Relaxed surfaces of Cs2ICl5 (P21/m)

Miller indices refer to the conventional cell with roughly a = 9.8 Å, b = 6.5 Å, c = 9.2 Å, beta = 86.5°. A slab's termination, or an adsorbate's site, needn't be the most stable one. Unless it was free, the lattice is the bulk crystal's, which may come from another functional.

A (100) slab (20 Cl, 8 Cs and 4 I atoms), relaxed in r2SCAN:
32
Lattice="6.4812 0 0 0 8.8896 0 0 0 38.0747" pbc="T T F"
Cl 4.861 2.541 8.186
I 4.861 4.189 9.999
Cl 1.62 1.386 10.755
Cs 4.861 0.28 10.901
Cl 4.861 5.936 12.077
Cs 1.62 4.468 12.343
Cl 1.62 8.859 12.649
Cl 4.861 2.584 13.617
Cl 1.62 7.485 14.45
Cl 4.861 1.187 15.38
Cs 4.861 5.639 15.581
Cl 1.62 4.148 15.782
Cs 1.62 1.05 17.224
Cl 4.861 8.629 17.284
I 1.62 5.784 17.844
Cl 4.861 3.228 18.307
Cl 1.62 7.393 19.768
I 4.861 4.837 20.231
Cl 1.62 1.993 20.791
Cs 4.861 0.681 20.851
Cl 4.861 6.473 22.293
Cs 1.62 4.983 22.493
Cl 1.62 0.545 22.695
Cl 4.861 3.137 23.625
Cl 1.62 8.037 24.457
Cl 4.861 1.763 25.426
Cs 4.861 6.153 25.732
Cl 1.62 4.685 25.997
Cs 1.62 1.452 27.174
Cl 4.861 0.346 27.32
I 1.62 6.432 28.075
Cl 1.62 8.08 29.889

A (001) slab (20 Cl, 8 Cs and 4 I atoms), relaxed in r2SCAN with the first 16 atoms held:
32
Lattice="6.4812 0 0 0 10.1349 0 0 0 33.6836" pbc="T T F"
Cl 4.861 5.156 12.482
Cl 1.62 7.626 13.611
I 4.861 3.142 13.976
Cs 1.62 0.922 14.066
Cs 4.861 7.694 15.035
I 1.62 5.474 15.125
Cl 4.861 0.989 15.49
Cl 1.62 3.46 16.618
Cl 1.62 8.831 17.065
Cl 4.861 5.846 17.936
Cl 1.62 0.4 18.505
Cs 4.861 2.261 18.678
Cs 1.62 5.848 19.298
Cl 4.861 7.71 19.471
Cl 1.62 2.264 20.04
Cl 4.861 9.413 20.911
Cl 1.62 9.33 8.305
Cl 4.861 6.262 9.009
Cl 1.62 0.891 9.616
Cs 4.861 2.514 10.034
Cs 1.62 6.389 10.466
Cl 4.861 8.032 10.525
Cl 1.62 2.925 11.122
Cl 4.861 9.755 12.054
Cl 4.861 4.529 21.335
Cl 1.62 7.163 22.565
Cs 1.62 0.452 22.897
I 4.861 2.508 22.888
Cs 4.861 7.078 23.645
I 1.62 4.9 24.086
Cl 4.861 0.398 24.393
Cl 1.62 2.891 25.479
